Relaxed structures from a DFT study of these cases:
- a bilayer of α-In2Se3 (fourfold side down) on α-In2Se3 (fourfold side up) in AcBbA BcCaB stacking; at +2% biaxial strain, sites lettered from the bottom, anions in capitals
- a bilayer of α-In2Se3 (fourfold side down) on α-In2Se3 (fourfold side up) midway between AcBbA BcCaB and AcBbA CaAbC stacking; at +2% biaxial strain, sites lettered from the bottom, anions in capitals
- a bilayer of α-In2Se3 (fourfold side down) on α-In2Se3 (fourfold side up) in AcBbA AbBcA stacking; at +2% biaxial strain, sites lettered from the bottom, anions in capitals
- a bilayer of α-In2Se3 (fourfold side down) on α-In2Se3 (fourfold side up) sliding from AcBbA BcCaB to AcBbA CaAbC stacking; at +2% biaxial strain, sites lettered from the bottom, anions in capitals
- a bilayer of α-In2Se3 (fourfold side down) on α-In2Se3 (fourfold side up) with its upper layer shifted 1/6 of the cell's long diagonal from AcBbA AbBcA stacking; at +2% biaxial strain, sites lettered from the bottom, anions in capitals
- a bilayer of α-In2Se3 (fourfold side down) on α-In2Se3 (fourfold side up) with its upper layer shifted 5/12 of the cell's long diagonal from AcBbA AbBcA stacking; at +2% biaxial strain, sites lettered from the bottom, anions in capitals

They can include metastable forms, forms that only their symmetry keeps from distorting, and reference structures, such as a clean host or a free molecule. Many lattices were held, and may come from another functional.

A free-standing sheet (4 In and 6 Se atoms), relaxed in r2SCAN+rVV10:
10
Lattice="3.5578 -2.0541 0 3.5578 2.0541 0 0 0 31" pbc="T T F"
Se 0 0 6.88
In 4.744 0 8.159
Se 2.372 0 9.82
In 2.372 0 12.333
Se 0 0 13.534
Se 0 0 17.466
In 2.372 0 18.667
Se 2.372 0 21.18
In 4.744 0 22.841
Se 0 0 24.12

A free-standing sheet (4 In and 6 Se atoms), relaxed in r2SCAN+rVV10 with the layers' lateral shift held:
10
Lattice="3.5578 -2.0541 0 3.5578 2.0541 0 0 0 31" pbc="T T F"
Se 0.181 0 7.16
In 4.938 0 8.437
Se 2.472 0 10.109
In 2.132 0 12.601
Se 6.88 0 13.8
Se 1.331 0 17.194
In 3.698 0 18.392
Se 3.505 0 20.898
In 5.812 0 22.565
Se 1.072 0 23.843

A free-standing sheet (4 In and 6 Se atoms), relaxed in r2SCAN+rVV10:
10
Lattice="3.5578 -2.0541 0 3.5578 2.0541 0 0 0 31" pbc="T T F"
Se 0 0 7.309
In 4.744 0 8.587
Se 2.372 0 10.249
In 2.372 0 12.762
Se 0 0 13.958
Se 2.372 0 17.043
In 4.744 0 18.238
Se 4.744 0 20.751
In 0 0 22.412
Se 2.372 0 23.691

A free-standing sheet (4 In and 6 Se atoms), relaxed in r2SCAN+rVV10 with the layers' lateral shift held:
10
Lattice="3.5578 -2.0541 0 3.5578 2.0541 0 0 0 31" pbc="T T F"
Se 7.058 0 7.275
In 4.682 0 8.553
Se 2.341 0 10.216
In 2.449 0 12.727
Se 0.073 0 13.924
Se 2.905 0 17.076
In 5.28 0 18.272
Se 5.359 0 20.784
In 0.642 0 22.447
Se 3.011 0 23.725

A free-standing sheet (4 In and 6 Se atoms), relaxed in r2SCAN+rVV10 with the layers' lateral shift held:
10
Lattice="3.5578 -2.0541 0 3.5578 2.0541 0 0 0 31" pbc="T T F"
Se 7.109 0 7.227
In 4.737 0 8.505
Se 2.365 0 10.167
In 2.384 0 12.68
Se 0.007 0 13.878
Se 3.565 0 17.122
In 5.942 0 18.32
Se 5.923 0 20.833
In 1.179 0 22.495
Se 3.552 0 23.773

A free-standing sheet (2 In and 3 Se atoms), relaxed in r2SCAN+rVV10:
5
Lattice="3.5329 -2.0541 0 3.5329 2.0541 0 0 0 21" pbc="T T F"
Se 0.007 0 7.164
In 2.369 0 8.372
Se 2.35 0 10.884
In 4.701 0 12.551
Se 7.061 0 13.836

A free-standing sheet (2 In and 3 Se atoms), relaxed in r2SCAN+rVV10:
5
Lattice="3.5828 -2.0541 0 3.5828 2.0541 0 0 0 21" pbc="T T F"
Se 7.157 0 7.183
In 2.373 0 8.374
Se 2.394 0 10.887
In 4.789 0 12.545
Se 0.007 0 13.817

A free-standing sheet (2 In and 3 Se atoms), relaxed in rev-vdW-DF2:
5
Lattice="3.5834 -2.0689 0 3.5834 2.0689 0 0 0 21" pbc="T T F"
Se 0 0 7.138
In 2.389 0 8.36
Se 2.389 0 10.903
In 4.778 0 12.56
Se 0 0 13.862

A free-standing sheet (4 In and 6 Se atoms), relaxed in rev-vdW-DF2:
10
Lattice="3.5834 -2.0689 0 3.5834 2.0689 0 0 0 31" pbc="T T F"
Se 0 0 6.851
In 4.778 0 8.154
Se 2.389 0 9.811
In 2.389 0 12.354
Se 0 0 13.579
Se 0 0 17.421
In 2.389 0 18.646
Se 2.389 0 21.189
In 4.778 0 22.846
Se 0 0 24.149

A free-standing sheet (4 In and 6 Se atoms), relaxed in rev-vdW-DF2 with the layers' lateral shift held:
10
Lattice="3.5834 -2.0689 0 3.5834 2.0689 0 0 0 31" pbc="T T F"
Se 0.236 0 7.169
In 5.034 0 8.471
Se 2.527 0 10.146
In 2.072 0 12.651
Se 6.855 0 13.876
Se 1.361 0 17.112
In 3.743 0 18.336
Se 3.521 0 20.87
In 5.838 0 22.533
Se 1.065 0 23.835

A free-standing sheet (4 In and 6 Se atoms), relaxed in rev-vdW-DF2:
10
Lattice="3.5834 -2.0689 0 3.5834 2.0689 0 0 0 31" pbc="T T F"
Se 0 0 7.273
In 4.778 0 8.575
Se 2.389 0 10.233
In 2.389 0 12.776
Se 0 0 14
Se 2.389 0 17.001
In 4.778 0 18.224
Se 4.778 0 20.767
In 0 0 22.425
Se 2.389 0 23.727

A free-standing sheet (4 In and 6 Se atoms), relaxed in rev-vdW-DF2 with the layers' lateral shift held:
10
Lattice="3.5834 -2.0689 0 3.5834 2.0689 0 0 0 31" pbc="T T F"
Se 7.104 0 7.253
In 4.711 0 8.555
Se 2.353 0 10.214
In 2.474 0 12.754
Se 0.081 0 13.977
Se 2.925 0 17.023
In 5.319 0 18.245
Se 5.398 0 20.787
In 0.646 0 22.445
Se 3.032 0 23.747

A free-standing sheet (4 In and 6 Se atoms), relaxed in rev-vdW-DF2 with the layers' lateral shift held:
10
Lattice="3.5834 -2.0689 0 3.5834 2.0689 0 0 0 31" pbc="T T F"
Se 7.155 0 7.193
In 4.765 0 8.496
Se 2.379 0 10.154
In 2.409 0 12.697
Se 0.014 0 13.921
Se 3.597 0 17.079
In 5.992 0 18.303
Se 5.962 0 20.846
In 1.182 0 22.504
Se 3.572 0 23.807

A free-standing sheet (2 In and 3 Se atoms), relaxed in rev-vdW-DF2:
5
Lattice="3.5583 -2.0689 0 3.5583 2.0689 0 0 0 21" pbc="T T F"
Se 0.007 0 7.129
In 2.386 0 8.359
Se 2.365 0 10.901
In 4.735 0 12.563
Se 7.112 0 13.871

A free-standing sheet (2 In and 3 Se atoms), relaxed in rev-vdW-DF2:
5
Lattice="3.6085 -2.0689 0 3.6085 2.0689 0 0 0 21" pbc="T T F"
Se 7.203 0 7.146
In 2.385 0 8.361
Se 2.415 0 10.904
In 4.826 0 12.557
Se 0.01 0 13.854

A free-standing sheet (2 In and 3 Se atoms), relaxed in optB86b-vdW:
5
Lattice="3.5751 -2.0641 0 3.5751 2.0641 0 0 0 21" pbc="T T F"
Se 0 0 7.137
In 2.383 0 8.362
Se 2.383 0 10.902
In 4.767 0 12.559
Se 0 0 13.863

A free-standing sheet (4 In and 6 Se atoms), relaxed in optB86b-vdW:
10
Lattice="3.5751 -2.0641 0 3.5751 2.0641 0 0 0 31" pbc="T T F"
Se 0 0 6.853
In 4.767 0 8.158
Se 2.383 0 9.814
In 2.383 0 12.355
Se 0 0 13.584
Se 0 0 17.416
In 2.383 0 18.645
Se 2.383 0 21.186
In 4.767 0 22.842
Se 0 0 24.147

A free-standing sheet (4 In and 6 Se atoms), relaxed in optB86b-vdW with the layers' lateral shift held:
10
Lattice="3.5751 -2.0641 0 3.5751 2.0641 0 0 0 31" pbc="T T F"
Se 0.956 0 7.527
In 5.785 0 8.819
Se 2.912 0 10.684
In 1.115 0 12.646
Se 5.916 0 13.912
Se 1.176 0 16.855
In 3.559 0 18.079
Se 3.582 0 20.62
In 5.971 0 22.276
Se 1.204 0 23.581

A free-standing sheet (4 In and 6 Se atoms), relaxed in optB86b-vdW:
10
Lattice="3.5751 -2.0641 0 3.5751 2.0641 0 0 0 31" pbc="T T F"
Se 0 0 7.274
In 4.767 0 8.579
Se 2.383 0 10.236
In 2.383 0 12.777
Se 0 0 14.003
Se 2.383 0 16.998
In 4.767 0 18.223
Se 4.767 0 20.764
In 0 0 22.421
Se 2.383 0 23.725

A free-standing sheet (4 In and 6 Se atoms), relaxed in optB86b-vdW with the layers' lateral shift held:
10
Lattice="3.5751 -2.0641 0 3.5751 2.0641 0 0 0 31" pbc="T T F"
Se 7.084 0 7.253
In 4.696 0 8.557
Se 2.345 0 10.216
In 2.473 0 12.753
Se 0.086 0 13.98
Se 2.913 0 17.021
In 5.301 0 18.246
Se 5.388 0 20.785
In 0.648 0 22.443
Se 3.029 0 23.747

A free-standing sheet (4 In and 6 Se atoms), relaxed in optB86b-vdW with the layers' lateral shift held:
10
Lattice="3.5751 -2.0641 0 3.5751 2.0641 0 0 0 31" pbc="T T F"
Se 7.14 0 7.196
In 4.755 0 8.5
Se 2.374 0 10.158
In 2.402 0 12.698
Se 0.013 0 13.925
Se 3.588 0 17.075
In 5.977 0 18.302
Se 5.949 0 20.842
In 1.18 0 22.5
Se 3.565 0 23.804

A free-standing sheet (2 In and 3 Se atoms), relaxed in optB86b-vdW:
5
Lattice="3.5501 -2.0641 0 3.5501 2.0641 0 0 0 21" pbc="T T F"
Se 0.007 0 7.128
In 2.381 0 8.361
Se 2.36 0 10.9
In 4.724 0 12.562
Se 7.096 0 13.872

A free-standing sheet (2 In and 3 Se atoms), relaxed in optB86b-vdW:
5
Lattice="3.6001 -2.0641 0 3.6001 2.0641 0 0 0 21" pbc="T T F"
Se 7.188 0 7.145
In 2.38 0 8.363
Se 2.409 0 10.904
In 4.814 0 12.556
Se 0.009 0 13.855

A free-standing sheet (4 In and 6 Se atoms), relaxed in LDA:
10
Lattice="3.5171 -2.0306 0 3.5171 2.0306 0 0 0 31" pbc="T T F"
Se 0 0 7.02
In 4.689 0 8.298
Se 2.345 0 9.916
In 2.345 0 12.418
Se 0 0 13.622
Se 0 0 17.378
In 2.345 0 18.582
Se 2.345 0 21.084
In 4.689 0 22.702
Se 0 0 23.98

A free-standing sheet (4 In and 6 Se atoms), relaxed in LDA with the layers' lateral shift held:
10
Lattice="3.5171 -2.0306 0 3.5171 2.0306 0 0 0 31" pbc="T T F"
Se 0.131 0 7.278
In 4.83 0 8.556
Se 2.422 0 10.18
In 2.17 0 12.671
Se 6.86 0 13.875
Se 1.293 0 17.122
In 3.632 0 18.326
Se 3.471 0 20.824
In 5.766 0 22.445
Se 1.079 0 23.723

A free-standing sheet (4 In and 6 Se atoms), relaxed in LDA:
10
Lattice="3.5171 -2.0306 0 3.5171 2.0306 0 0 0 31" pbc="T T F"
Se 0 0 7.479
In 4.689 0 8.757
Se 2.345 0 10.375
In 2.345 0 12.878
Se 0 0 14.081
Se 2.345 0 16.92
In 4.689 0 18.122
Se 4.689 0 20.625
In 0 0 22.243
Se 2.345 0 23.521

A free-standing sheet (4 In and 6 Se atoms), relaxed in LDA with the layers' lateral shift held:
10
Lattice="3.5171 -2.0306 0 3.5171 2.0306 0 0 0 31" pbc="T T F"
Se 6.977 0 7.443
In 4.629 0 8.721
Se 2.311 0 10.34
In 2.422 0 12.841
Se 0.074 0 14.044
Se 2.877 0 16.955
In 5.228 0 18.158
Se 5.296 0 20.66
In 0.628 0 22.279
Se 2.971 0 23.557

A free-standing sheet (4 In and 6 Se atoms), relaxed in LDA with the layers' lateral shift held:
10
Lattice="3.5171 -2.0306 0 3.5171 2.0306 0 0 0 31" pbc="T T F"
Se 7.028 0 7.392
In 4.683 0 8.67
Se 2.338 0 10.288
In 2.357 0 12.791
Se 0.007 0 13.995
Se 3.524 0 17.005
In 5.875 0 18.209
Se 5.855 0 20.712
In 1.166 0 22.33
Se 3.511 0 23.608

A free-standing sheet (2 In and 3 Se atoms), relaxed in LDA:
5
Lattice="3.4925 -2.0306 0 3.4925 2.0306 0 0 0 21" pbc="T T F"
Se 0.006 0 7.192
In 2.341 0 8.4
Se 2.321 0 10.9
In 4.648 0 12.524
Se 6.982 0 13.808

A free-standing sheet (2 In and 3 Se atoms), relaxed in LDA:
5
Lattice="3.5417 -2.0306 0 3.5417 2.0306 0 0 0 21" pbc="T T F"
Se 7.08 0 7.211
In 2.351 0 8.402
Se 2.366 0 10.905
In 4.729 0 12.517
Se 0.002 0 13.789

A free-standing sheet (4 In and 6 Se atoms), relaxed in r2SCAN+rVV10 with the layers' lateral shift held:
10
Lattice="3.5578 -2.0541 0 3.5578 2.0541 0 0 0 31" pbc="T T F"
Se 3.544 1.959 7.201
In 4.728 -0.101 8.479
Se 2.36 -0.048 10.144
In 2.395 0.123 12.651
Se 3.577 -1.932 13.849
Se 3.577 0.392 17.151
In 5.953 0.391 18.349
Se 5.918 0.562 20.856
In 1.17 0.615 22.521
Se 3.544 0.609 23.799
